Relaxed structures from a DFT study of these cases:
- an O vacancy with added Cl near the interface of amorphous Al2O3 on bixbyite In2O3(001)
- an O vacancy near the interface of amorphous Al2O3 on bixbyite In2O3(001)

They can include metastable forms and reference structures, such as a clean host or a free molecule. Learned potentials proposed many of the starting structures, and made any amorphous part.

A periodic cell (Al44ClIn48O137, charge +2, net moment 1 μB), relaxed in r2SCAN:
230
Lattice="10.1571 0 0 0 10.1571 0 0 0 26.5713" pbc="T T T"
O 6.707 4.116 0.054
O 2.128 4.539 0.162
O 3.902 9.336 0.306
In 0.184 4.937 0.995
In 2.636 7.708 0.957
In 0.216 9.786 1.057
In 7.957 2.701 1.157
In 2.752 2.755 1.171
In 5.3 5.388 1.154
In 7.626 7.703 1.168
In 5.263 0.485 1.28
O 9.322 1.213 2.063
O 1.215 6.396 2.105
O 6.33 9.06 2.119
O 4.259 3.96 2.186
O 3.998 6.73 2.292
O 1.722 9.116 2.393
O 3.663 1.284 2.526
O 8.82 4.138 2.466
O 6.761 6.271 2.478
O 9.091 8.629 2.458
O 6.527 1.704 2.575
O 1.405 3.603 2.585
In 7.843 0.095 3.319
In 2.686 5.193 3.289
In 0.493 7.717 3.638
In 5.517 7.697 3.638
In 4.937 2.629 3.739
In 10.017 2.663 3.66
In 2.665 0.11 3.97
In 7.798 5.188 4.018
O 4.006 8.675 4.713
O 8.764 1.248 4.842
O 1.362 1.673 4.795
O 6.461 3.635 4.795
O 1.74 6.31 4.842
O 9.113 6.77 4.766
O 6.793 9.152 4.816
O 3.67 4.09 4.871
O 4.106 1.29 5.24
O 9.219 3.997 5.232
O 6.333 6.396 5.2
O 1.256 9.074 5.188
In 0.163 0.466 6.201
In 2.7 2.65 6.194
In 7.788 2.669 6.206
In 5.239 4.854 6.204
In 0.165 5.546 6.186
In 2.68 7.736 6.184
In 7.766 7.744 6.161
In 5.228 9.924 6.163
O 6.324 1.336 7.145
O 4.112 6.395 7.145
O 9.181 9.091 7.139
O 1.274 4 7.163
O 6.801 4.089 7.542
O 8.732 6.32 7.515
O 3.647 9.168 7.505
O 1.723 1.247 7.556
O 9.117 1.699 7.625
O 4.034 3.601 7.637
O 1.35 6.768 7.619
O 6.422 8.713 7.564
In 7.72 0.15 8.338
In 2.694 5.172 8.359
In 0.495 2.699 8.733
In 9.933 7.739 8.696
In 4.908 7.753 8.682
In 5.571 2.671 8.764
In 2.684 0.135 9.076
In 7.77 5.224 9.066
O 6.438 6.811 9.831
O 1.286 8.729 9.833
O 6.79 1.26 9.924
O 9.116 3.656 9.865
O 3.715 6.26 9.865
O 8.64 9.164 9.863
O 3.999 1.706 9.964
O 1.713 4.136 9.971
O 4.099 9.086 10.25
O 1.226 1.369 10.305
O 6.362 4.049 10.29
O 9.197 6.428 10.308
In 2.688 7.607 11.051
In 10.075 10.079 11.099
In 5.188 0.507 11.314
In 7.766 2.729 11.271
In 0.131 4.891 11.291
In 5.292 5.601 11.285
In 7.735 7.768 11.289
In 2.667 2.7 11.357
O 4.127 4.087 12.174
O 6.291 9.139 12.233
O 1.222 6.503 12.348
O 9.167 1.404 12.357
Cl 1.956 9.465 12.497
O 6.415 1.814 12.623
O 6.794 6.394 12.635
O 4.015 6.908 12.626
O 9.164 8.777 12.601
O 1.348 3.714 12.749
O 8.734 4.157 12.655
O 3.607 1.443 12.955
In 7.693 0.151 13.414
In 2.728 5.332 13.391
In 4.958 2.841 13.823
In 9.966 2.819 13.926
In 0.369 7.711 13.922
In 5.453 7.815 13.937
In 7.855 5.362 14.18
In 2.586 0.364 14.58
O 3.835 4.359 14.833
O 6.945 9.033 14.879
O 8.873 7.027 14.953
O 6.712 3.653 15.072
O 4.131 9.149 15.077
O 8.653 1.211 15.181
O 5.759 1.361 15.23
O 1.042 1.678 15.22
O 0.947 9.229 15.243
O 6.06 6.222 15.282
O 2.058 6.431 15.254
O 9.348 4.241 15.383
Al 7.235 2.082 15.79
Al 7.949 8.159 15.966
Al 4.795 0.242 16.136
Al 10.058 0.31 16.109
Al 6.005 4.793 16.263
Al 3.117 4.963 16.327
O 3.328 1.258 16.442
O 1.626 4.009 16.531
Al 0.034 4.819 16.8
Al 1.757 7.225 16.822
Al 1.859 2.215 16.863
O 9.1 9.13 16.936
O 4.635 4.108 17.164
O 0.159 6.539 17.306
O 7.459 4.913 17.389
O 7.022 7.664 17.37
O 0.561 1.159 17.598
O 7.323 2.133 17.556
O 3.058 6.225 17.631
O 5.663 10.006 17.563
O 1.451 8.591 17.933
Al 9.826 8.175 18.334
O 9.767 3.999 18.417
Al 7.452 6.342 18.403
Al 8 3.525 18.451
Al 5.865 8.453 18.516
O 2.402 2.857 18.579
Al 4.139 3.248 18.62
Al 6.541 0.897 18.727
O 4.171 8.24 18.954
Al 0.708 0.755 19.325
Al 3.802 6.44 19.341
O 5.935 6.529 19.256
Al 2.559 8.789 19.285
O 4.999 1.853 19.391
O 8.753 6.99 19.443
Al 1.068 3.625 19.522
O 6.827 9.452 19.605
O 9.742 9.532 19.64
O 6.889 3.97 19.725
O 4.191 4.606 19.732
O 2.409 0.306 19.774
O 7.709 1.498 20.027
O 2.156 7.277 20.097
O 0.262 2.212 20.261
Al 5.88 5.309 20.627
O 1.805 4.744 20.676
Al 8.224 9.888 20.672
Al 3.921 1.023 20.772
Al 6.486 2.594 20.918
O 4.364 6.384 21.206
Al 8.472 6.83 21.248
Al 1.507 6.346 21.443
O 3.075 2.433 21.541
Al 3.6 4.224 21.509
O 5.548 1.219 21.72
Al 9.294 2.316 21.682
O 5.416 3.946 21.799
O 7.191 5.771 21.758
O 7.882 8.427 21.805
O 3.711 9.504 21.759
O 9.958 6.163 21.962
O 9.127 0.573 22.056
O 7.769 3.036 22.082
Al 3.968 7.759 22.201
O 0.2 3.4 22.645
O 2.326 7.314 22.736
Al 1.894 2.799 22.942
O 1.457 0.928 22.969
Al 6.834 4.228 23.099
O 2.829 4.453 23.102
Al 2.908 10.138 23.192
Al 6.978 8.337 23.349
Al 10.125 0.047 23.413
Al 9.882 4.985 23.396
Al 5.707 1.165 23.458
O 5.229 7.84 23.488
O 0.061 8.533 23.94
O 6.9 10.037 24
O 4.098 0.873 24.125
O 6.176 2.708 24.127
O 8.321 4.708 24.135
O 5.916 5.345 24.256
O 0.863 5.812 24.499
O 7.872 7.326 24.455
Al 1.716 7.598 24.481
O 2.527 9.23 24.604
O 1.751 2.98 24.713
O 9.484 1.029 24.804
Al 4.919 6.678 24.87
Al 2.48 4.771 24.953
O 3.189 6.661 25.252
Al 7.902 0.391 25.393
Al 7.428 5.691 25.374
Al 9.394 7.755 25.389
Al 0.504 2.157 25.603
O 4.301 4.376 25.614
Al 3.236 0.359 25.741
Al 5.54 2.997 25.734
O 6.028 6.803 26.305
O 0.882 7.995 26.276
O 8.573 9.163 26.315
O 6.868 1.36 26.41
O 1.612 1.045 26.545
O 4.271 1.866 26.466
O 9.668 3.206 26.55
O 8.801 6.318 26.535

A periodic cell (Al44ClIn48O137, charge +3), relaxed in r2SCAN:
230
Lattice="10.1571 0 0 0 10.1571 0 0 0 26.5713" pbc="T T T"
O 9.721 3.261 0.013
O 2.803 4.419 0.03
O 6.637 4.057 0.12
O 3.909 9.305 0.295
In 2.65 7.71 0.95
In 10.144 4.986 1.081
In 0.212 9.769 1.052
In 7.941 2.663 1.171
In 5.323 5.367 1.211
In 7.593 7.709 1.16
In 5.28 0.435 1.294
In 2.778 2.596 1.264
O 1.236 6.336 2.008
O 9.332 1.207 2.05
O 6.326 9.034 2.148
O 4.272 3.902 2.235
O 3.994 6.702 2.295
O 1.374 3.625 2.433
O 9.096 8.605 2.446
O 1.721 9.083 2.389
O 8.769 4.113 2.492
O 6.781 6.265 2.501
O 3.698 1.197 2.568
O 6.538 1.662 2.588
In 7.856 0.066 3.344
In 2.713 5.151 3.285
In 0.499 7.691 3.626
In 10.027 2.646 3.654
In 5.526 7.673 3.672
In 4.964 2.588 3.784
In 2.67 0.062 4.009
In 7.785 5.178 4.067
O 4.01 8.642 4.727
O 8.784 1.235 4.837
O 1.383 1.674 4.758
O 6.471 3.615 4.817
O 1.737 6.292 4.791
O 9.122 6.755 4.76
O 6.8 9.129 4.83
O 3.665 4.062 4.883
O 9.24 3.977 5.219
O 6.336 6.376 5.225
O 1.252 9.051 5.186
O 4.107 1.26 5.262
In 0.17 0.451 6.208
In 2.706 2.631 6.213
In 7.804 2.652 6.226
In 5.239 4.831 6.233
In 0.172 5.528 6.192
In 2.684 7.709 6.193
In 7.779 7.731 6.184
In 5.237 9.904 6.193
O 6.337 1.321 7.149
O 4.111 6.376 7.146
O 9.191 9.076 7.144
O 1.28 3.983 7.164
O 1.727 1.224 7.545
O 6.814 4.074 7.547
O 8.743 6.3 7.511
O 3.647 9.146 7.509
O 9.13 1.681 7.624
O 4.043 3.583 7.647
O 1.353 6.749 7.603
O 6.428 8.697 7.577
In 7.728 0.136 8.354
In 2.699 5.153 8.374
In 0.501 2.683 8.743
In 4.911 7.737 8.698
In 9.943 7.722 8.708
In 5.58 2.656 8.781
In 2.69 0.12 9.084
In 7.777 5.212 9.076
O 6.447 6.799 9.831
O 1.296 8.715 9.839
O 6.799 1.247 9.93
O 9.12 3.639 9.864
O 3.72 6.25 9.866
O 8.651 9.146 9.867
O 4.004 1.69 9.963
O 1.718 4.112 9.971
O 1.235 1.348 10.303
O 6.369 4.037 10.292
O 9.204 6.411 10.305
O 4.102 9.078 10.259
In 2.698 7.601 11.06
In 10.076 10.069 11.106
In 5.192 0.499 11.329
In 7.774 2.72 11.281
In 0.137 4.87 11.294
In 5.301 5.589 11.29
In 7.745 7.755 11.297
In 2.676 2.678 11.366
O 4.133 4.069 12.168
O 6.304 9.13 12.232
O 1.232 6.483 12.318
O 9.173 1.392 12.358
Cl 1.932 9.447 12.535
O 6.42 1.81 12.627
O 6.807 6.377 12.629
O 4.027 6.904 12.622
O 9.178 8.766 12.612
O 8.748 4.143 12.659
O 1.357 3.688 12.754
O 3.63 1.419 12.955
In 7.697 0.152 13.422
In 2.736 5.317 13.374
In 4.967 2.841 13.832
In 9.976 2.801 13.94
In 0.379 7.669 13.911
In 5.469 7.808 13.934
In 7.867 5.352 14.182
In 2.63 0.331 14.592
O 3.868 4.395 14.83
O 8.871 7.029 14.943
O 6.948 9.039 14.879
O 6.722 3.656 15.076
O 4.159 9.136 15.106
O 8.678 1.202 15.188
O 5.785 1.365 15.233
O 1.055 1.593 15.199
O 2.025 6.412 15.199
O 6.087 6.24 15.274
O 9.364 4.242 15.384
O 1.058 9.068 15.382
Al 7.262 2.088 15.8
Al 7.947 8.157 15.964
Al 4.824 0.251 16.144
Al 10.095 0.274 16.127
Al 5.987 4.807 16.243
Al 3.096 5.027 16.302
O 3.35 1.27 16.436
O 1.639 4.008 16.503
Al 1.725 7.398 16.689
Al 0.067 4.865 16.781
Al 1.873 2.219 16.852
O 9.1 9.133 16.932
O 4.618 4.149 17.156
O 0.176 6.594 17.269
O 7.44 4.94 17.377
O 7.013 7.695 17.373
O 0.569 1.175 17.589
O 7.346 2.154 17.57
O 3.046 6.331 17.557
O 5.677 10.043 17.581
O 1.432 8.646 17.965
Al 9.832 8.175 18.337
Al 8.004 3.575 18.433
O 9.773 4.044 18.398
Al 7.437 6.365 18.393
Al 5.867 8.487 18.525
O 2.399 2.869 18.569
Al 4.133 3.273 18.594
Al 6.558 0.932 18.741
O 4.173 8.281 18.967
Al 0.702 0.762 19.313
Al 3.788 6.475 19.285
O 5.927 6.561 19.258
Al 2.557 8.816 19.288
O 5.009 1.897 19.397
O 8.748 6.995 19.438
Al 1.055 3.635 19.5
O 6.828 9.486 19.619
O 9.73 9.547 19.646
O 6.902 4.001 19.731
O 4.173 4.64 19.697
O 2.405 0.335 19.78
O 7.716 1.528 20.072
O 2.152 7.295 20.084
O 0.243 2.226 20.24
Al 5.865 5.342 20.619
O 1.786 4.757 20.661
Al 8.227 9.901 20.677
Al 3.902 1.052 20.756
Al 6.452 2.628 20.917
O 4.34 6.392 21.198
Al 8.454 6.843 21.237
Al 1.482 6.365 21.409
O 3.047 2.457 21.527
Al 3.575 4.256 21.454
Al 9.223 2.33 21.627
O 5.514 1.247 21.721
O 5.383 3.976 21.783
O 7.172 5.796 21.764
O 7.879 8.442 21.804
O 3.687 9.519 21.756
O 9.942 6.181 21.965
O 9.119 0.594 22.064
O 7.712 3.044 22.124
Al 3.941 7.771 22.181
O 0.156 3.409 22.606
O 2.293 7.321 22.723
Al 1.85 2.815 22.902
O 1.452 0.962 23.01
Al 6.78 4.27 23.111
O 2.815 4.473 23.056
Al 2.902 0.003 23.186
Al 6.951 8.367 23.326
Al 10.112 0.084 23.415
Al 9.843 4.983 23.371
Al 5.685 1.202 23.451
O 5.205 7.872 23.479
O 0.054 8.566 23.945
O 6.885 10.07 23.989
O 4.086 0.884 24.135
O 8.303 4.728 24.145
O 6.084 2.749 24.162
O 5.903 5.37 24.278
O 0.833 5.802 24.515
O 7.857 7.381 24.455
Al 1.697 7.632 24.456
O 2.528 9.235 24.595
O 1.689 3.077 24.695
O 9.475 1.057 24.827
Al 2.425 4.841 24.783
Al 4.913 6.698 24.852
O 3.163 6.644 25.19
Al 7.392 5.766 25.305
Al 7.89 0.397 25.381
Al 9.38 7.793 25.383
Al 0.505 2.183 25.6
Al 3.251 0.335 25.728
Al 5.521 2.935 25.802
O 4.119 4.392 25.835
O 6.005 6.806 26.323
O 0.875 8.003 26.269
O 8.561 9.181 26.322
O 6.856 1.356 26.408
O 1.623 1.063 26.535
O 4.27 1.803 26.496
O 8.764 6.335 26.525

A periodic cell (Al44ClIn48O137, charge +3), relaxed in r2SCAN:
230
Lattice="10.1571 0 0 0 10.1571 0 0 0 26.5713" pbc="T T T"
O 9.728 3.268 0.016
O 2.81 4.424 0.031
O 6.647 4.066 0.121
O 3.914 9.311 0.298
In 2.655 7.717 0.954
In 10.15 4.993 1.083
In 0.217 9.776 1.054
In 7.947 2.671 1.175
In 5.329 5.373 1.212
In 7.599 7.716 1.162
In 5.283 0.442 1.298
In 2.783 2.603 1.266
O 1.241 6.344 2.01
O 9.336 1.214 2.052
O 6.332 9.042 2.149
O 4.277 3.91 2.237
O 3.999 6.709 2.296
O 1.379 3.633 2.434
O 9.1 8.614 2.448
O 1.725 9.091 2.391
O 8.774 4.122 2.494
O 6.785 6.273 2.502
O 3.702 1.205 2.57
O 6.542 1.671 2.59
In 7.861 0.074 3.346
In 2.717 5.16 3.287
In 0.503 7.699 3.628
In 10.031 2.656 3.657
In 5.529 7.682 3.674
In 4.968 2.597 3.786
In 2.673 0.072 4.011
In 7.789 5.188 4.069
O 4.013 8.652 4.727
O 8.787 1.246 4.839
O 1.386 1.685 4.759
O 6.474 3.625 4.819
O 1.741 6.302 4.792
O 9.124 6.766 4.761
O 6.802 9.14 4.83
O 3.669 4.072 4.885
O 9.243 3.988 5.221
O 6.339 6.386 5.226
O 1.255 9.062 5.187
O 4.109 1.271 5.263
In 0.172 0.462 6.21
In 2.709 2.642 6.216
In 7.807 2.663 6.229
In 5.242 4.842 6.235
In 0.175 5.539 6.193
In 2.686 7.72 6.194
In 7.78 7.742 6.185
In 5.239 9.915 6.194
O 6.339 1.333 7.149
O 4.113 6.388 7.147
O 9.192 9.088 7.143
O 1.282 3.994 7.164
O 1.728 1.237 7.545
O 6.817 4.086 7.548
O 8.745 6.311 7.513
O 3.649 9.159 7.507
O 9.132 1.694 7.625
O 4.045 3.596 7.648
O 1.354 6.76 7.602
O 6.43 8.708 7.577
In 7.729 0.148 8.355
In 2.701 5.167 8.374
In 0.502 2.698 8.745
In 4.912 7.75 8.699
In 9.944 7.735 8.706
In 5.581 2.668 8.783
In 2.692 0.132 9.084
In 7.779 5.225 9.078
O 6.448 6.811 9.833
O 1.298 8.725 9.831
O 6.799 1.26 9.931
O 9.122 3.655 9.866
O 3.721 6.262 9.868
O 8.654 9.161 9.866
O 4.004 1.704 9.964
O 1.718 4.131 9.972
O 1.235 1.364 10.3
O 6.369 4.051 10.293
O 9.206 6.428 10.306
O 4.106 9.089 10.254
In 2.697 7.611 11.061
In 10.081 10.082 11.106
In 5.19 0.511 11.329
In 7.775 2.734 11.281
In 0.138 4.892 11.298
In 5.302 5.604 11.294
In 7.743 7.771 11.297
In 2.676 2.697 11.365
O 4.133 4.088 12.171
O 6.3 9.144 12.234
O 1.229 6.506 12.341
O 9.176 1.409 12.358
Cl 1.956 9.471 12.506
O 6.421 1.822 12.627
O 6.805 6.396 12.634
O 4.026 6.915 12.626
O 9.173 8.782 12.605
O 1.357 3.714 12.749
O 8.744 4.162 12.658
O 3.623 1.442 12.954
In 7.699 0.164 13.418
In 2.735 5.337 13.385
In 4.967 2.852 13.828
In 9.974 2.826 13.933
In 0.377 7.711 13.921
In 5.461 7.827 13.939
In 7.866 5.372 14.183
In 2.603 0.363 14.586
O 3.854 4.385 14.831
O 6.949 9.051 14.88
O 8.877 7.041 14.954
O 6.723 3.67 15.075
O 4.145 9.16 15.092
O 8.667 1.224 15.184
O 5.775 1.379 15.234
O 1.054 1.669 15.211
O 2.056 6.438 15.237
O 6.074 6.247 15.28
O 0.983 9.198 15.282
O 9.359 4.257 15.385
Al 7.252 2.101 15.797
Al 7.952 8.175 15.965
Al 4.81 0.264 16.139
Al 10.074 0.313 16.11
Al 6.001 4.814 16.252
Al 3.117 5.001 16.315
O 3.342 1.28 16.441
O 1.637 4.026 16.525
Al 0.053 4.853 16.792
Al 1.76 7.292 16.781
Al 1.868 2.232 16.854
O 9.103 9.147 16.935
O 4.634 4.137 17.158
O 0.175 6.574 17.297
O 7.45 4.944 17.387
O 7.017 7.697 17.371
O 0.567 1.182 17.59
O 7.342 2.16 17.569
O 3.067 6.28 17.605
O 5.673 10.048 17.574
O 1.453 8.63 17.933
Al 9.835 8.191 18.329
Al 8.005 3.571 18.442
O 9.771 4.036 18.409
Al 7.444 6.372 18.398
Al 5.871 8.495 18.515
O 2.404 2.873 18.576
Al 4.139 3.27 18.602
Al 6.558 0.934 18.737
O 4.18 8.278 18.961
Al 0.709 0.776 19.314
Al 3.815 6.473 19.313
O 5.931 6.556 19.26
Al 2.563 8.818 19.276
O 5.012 1.892 19.399
O 8.752 7.009 19.44
Al 1.062 3.642 19.506
O 6.836 9.488 19.61
O 9.746 9.552 19.642
O 6.906 3.998 19.738
O 4.189 4.632 19.711
O 2.411 0.334 19.772
O 7.722 1.53 20.067
O 2.158 7.306 20.084
O 0.254 2.232 20.249
Al 5.879 5.337 20.625
O 1.797 4.765 20.665
Al 8.235 9.905 20.672
Al 3.909 1.05 20.758
Al 6.463 2.625 20.924
O 4.351 6.4 21.201
Al 8.462 6.851 21.238
Al 1.489 6.373 21.409
O 3.055 2.455 21.532
Al 3.586 4.251 21.462
Al 9.236 2.335 21.636
O 5.523 1.247 21.724
O 5.394 3.976 21.794
O 7.184 5.798 21.765
O 7.883 8.45 21.803
O 3.693 9.525 21.758
O 9.95 6.187 21.966
O 9.128 0.596 22.062
O 7.723 3.043 22.13
Al 3.949 7.777 22.186
O 0.167 3.417 22.611
O 2.301 7.325 22.724
Al 1.858 2.818 22.909
O 1.457 0.966 23.013
Al 6.789 4.271 23.118
O 2.827 4.472 23.062
Al 2.908 0.009 23.188
Al 6.959 8.373 23.328
Al 10.117 0.088 23.417
Al 9.851 4.991 23.373
Al 5.691 1.205 23.455
O 5.213 7.878 23.482
O 0.061 8.57 23.947
O 6.892 10.075 23.992
O 4.091 0.89 24.137
O 8.311 4.732 24.148
O 6.092 2.752 24.167
O 5.911 5.375 24.28
O 0.842 5.806 24.516
O 7.865 7.386 24.456
Al 1.704 7.636 24.459
O 2.536 9.239 24.596
O 1.695 3.081 24.7
O 9.48 1.064 24.828
Al 2.433 4.846 24.787
Al 4.921 6.703 24.855
O 3.171 6.648 25.19
Al 7.399 5.769 25.309
Al 7.896 0.405 25.384
Al 9.386 7.799 25.386
Al 0.51 2.188 25.603
Al 3.256 0.34 25.731
Al 5.532 2.937 25.808
O 4.13 4.399 25.842
O 6.012 6.812 26.325
O 0.881 8.008 26.271
O 8.567 9.188 26.323
O 6.861 1.366 26.41
O 1.628 1.068 26.537
O 4.275 1.808 26.499
O 8.771 6.342 26.527

A periodic cell (Al44ClIn48O137, net moment 1 μB), relaxed in r2SCAN:
230
Lattice="10.1571 0 0 0 10.1571 0 0 0 26.5713" pbc="T T T"
O 6.51 4.052 0.091
O 1.961 4.522 0.249
O 3.882 9.47 0.323
In 2.676 7.768 0.935
In 0.211 9.832 1.047
In 7.876 2.697 1.097
In 0.086 4.961 1.07
In 7.603 7.754 1.129
In 5.291 0.569 1.229
In 2.704 2.791 1.218
In 5.343 5.433 1.238
O 9.31 1.24 2.065
O 1.202 6.437 2.117
O 6.306 9.093 2.108
O 4.205 4.027 2.206
O 4.003 6.785 2.309
O 9.074 8.659 2.446
O 1.717 9.162 2.381
O 3.657 1.331 2.515
O 8.739 4.129 2.458
O 6.793 6.332 2.499
O 6.504 1.74 2.597
O 1.365 3.632 2.659
In 7.821 0.117 3.3
In 2.657 5.237 3.295
In 5.513 7.748 3.642
In 0.475 7.752 3.626
In 4.912 2.664 3.737
In 9.972 2.662 3.659
In 2.657 0.137 3.957
In 7.782 5.207 4.032
O 3.99 8.705 4.723
O 8.735 1.253 4.849
O 1.339 1.677 4.799
O 6.438 3.659 4.803
O 9.103 6.789 4.766
O 6.783 9.179 4.821
O 3.647 4.117 4.883
O 1.721 6.336 4.857
O 4.091 1.312 5.239
O 9.197 4.009 5.233
O 6.312 6.418 5.205
O 1.242 9.089 5.183
In 0.145 0.471 6.197
In 2.678 2.665 6.187
In 7.767 2.677 6.206
In 5.218 4.871 6.208
In 0.152 5.559 6.182
In 2.663 7.755 6.186
In 7.753 7.758 6.159
In 5.21 9.942 6.165
O 9.172 9.095 7.149
O 6.306 1.344 7.156
O 1.251 4.008 7.166
O 4.093 6.408 7.15
O 6.78 4.093 7.546
O 8.718 6.323 7.515
O 3.636 9.175 7.517
O 1.708 1.251 7.559
O 9.097 1.702 7.626
O 4.014 3.606 7.644
O 1.34 6.777 7.631
O 6.407 8.721 7.567
In 7.707 0.151 8.338
In 2.676 5.174 8.36
In 0.484 2.693 8.729
In 9.92 7.734 8.7
In 4.898 7.752 8.684
In 5.55 2.669 8.765
In 2.669 0.132 9.078
In 7.762 5.215 9.061
O 6.426 6.8 9.832
O 6.776 1.246 9.939
O 9.103 3.641 9.865
O 3.709 6.245 9.87
O 1.267 8.728 9.858
O 8.613 9.149 9.87
O 3.993 1.69 9.967
O 1.708 4.121 9.978
O 1.216 1.359 10.316
O 6.357 4.033 10.293
O 9.186 6.415 10.316
O 4.08 9.075 10.27
In 2.678 7.593 11.052
In 10.046 10.077 11.085
In 5.181 0.489 11.325
In 7.755 2.709 11.273
In 0.122 4.865 11.285
In 5.279 5.578 11.275
In 7.724 7.748 11.288
In 2.666 2.676 11.355
O 4.134 4.047 12.174
O 1.217 6.47 12.339
O 6.283 9.114 12.253
O 9.156 1.378 12.374
Cl 1.889 9.437 12.545
O 6.419 1.794 12.649
O 6.787 6.363 12.633
O 4.009 6.887 12.628
O 9.154 8.763 12.617
O 8.734 4.121 12.653
O 1.346 3.67 12.755
O 3.634 1.381 12.957
In 7.681 0.124 13.434
In 2.732 5.292 13.37
In 4.958 2.801 13.849
In 9.979 2.76 13.925
In 0.344 7.655 13.896
In 5.475 7.767 13.933
In 7.846 5.314 14.168
In 2.662 0.275 14.584
O 3.804 4.296 14.822
O 8.849 6.995 14.935
O 6.95 8.998 14.908
O 6.717 3.606 15.108
O 4.166 9.064 15.116
O 8.684 1.154 15.208
O 1.062 1.521 15.184
O 2.077 6.346 15.231
O 5.786 1.29 15.258
O 6.062 6.178 15.274
O 9.349 4.203 15.355
O 1.075 8.988 15.41
Al 7.257 2.031 15.807
Al 7.959 8.12 15.992
Al 10.111 0.223 16.128
Al 4.844 0.155 16.175
Al 6.021 4.776 16.285
Al 3.062 4.962 16.295
O 3.368 1.196 16.424
O 1.607 3.927 16.477
Al 1.698 7.332 16.699
Al 1.899 2.151 16.829
Al 0.05 4.813 16.751
O 9.124 9.092 16.952
O 4.624 4.107 17.132
O 0.131 6.545 17.224
O 7.465 4.9 17.408
O 7.048 7.622 17.395
O 0.611 1.108 17.583
O 7.326 2.078 17.573
O 2.888 6.176 17.628
O 5.629 9.91 17.646
O 1.476 8.55 18.021
O 9.765 3.97 18.346
Al 8.006 3.493 18.434
Al 7.588 6.337 18.429
Al 9.876 8.152 18.38
O 2.448 2.808 18.52
Al 4.178 3.218 18.58
Al 5.866 8.313 18.635
Al 6.549 0.833 18.761
O 4.148 8.032 19.008
Al 0.752 0.722 19.316
O 5.026 1.835 19.392
Al 1.087 3.616 19.398
Al 3.382 6.257 19.409
O 6.206 6.611 19.427
Al 2.599 8.745 19.373
O 8.905 6.966 19.463
O 9.753 9.539 19.641
O 6.929 3.927 19.73
O 4.289 4.593 19.663
O 6.832 9.421 19.656
O 2.459 0.296 19.781
O 7.738 1.468 20.057
O 0.3 2.213 20.195
O 1.889 4.895 20.285
O 2.092 7.337 20.287
Al 5.945 5.328 20.616
Al 8.251 9.837 20.699
Al 3.944 1.034 20.786
Al 6.492 2.585 20.929
O 4.287 6.289 21.221
Al 8.575 6.791 21.272
Al 3.688 4.265 21.431
O 3.108 2.499 21.515
Al 9.266 2.282 21.586
Al 1.663 6.189 21.649
O 5.547 1.236 21.739
O 7.315 5.687 21.743
O 5.447 3.96 21.792
O 7.917 8.375 21.82
O 3.747 9.511 21.768
O 9.177 0.551 22.035
O 10.057 6.122 22.008
O 7.763 2.966 22.113
Al 3.999 7.741 22.208
O 0.158 3.404 22.515
O 2.511 4.696 22.719
Al 1.839 2.87 22.824
O 1.499 0.985 22.929
O 2.399 7.379 22.855
Al 6.94 4.245 23.097
Al 2.937 0.007 23.198
Al 0.021 0.083 23.41
Al 9.953 4.964 23.413
Al 6.954 8.295 23.357
Al 5.742 1.191 23.485
O 5.227 7.757 23.494
O 0.108 8.574 23.942
O 6.915 10.027 23.975
O 4.118 0.923 24.115
O 6.167 2.742 24.156
O 8.43 4.67 24.176
O 6.122 5.405 24.159
O 7.954 7.363 24.438
Al 1.753 7.718 24.539
O 1.679 3.151 24.599
O 0.854 5.885 24.558
O 2.487 9.368 24.649
O 9.507 1.063 24.781
Al 4.837 6.371 24.89
Al 2.34 4.882 25.137
O 4.123 4.598 25.318
Al 7.482 5.782 25.279
Al 7.94 0.358 25.371
O 3.138 6.818 25.425
Al 9.452 7.764 25.388
Al 0.484 2.261 25.572
Al 5.28 3.279 25.573
Al 3.236 0.482 25.744
O 6.023 6.746 26.28
O 0.884 8.073 26.306
O 8.617 9.149 26.293
O 4.233 2.015 26.418
O 1.605 1.176 26.517
O 6.945 1.186 26.494
O 9.595 3.234 26.54
O 8.797 6.339 26.54
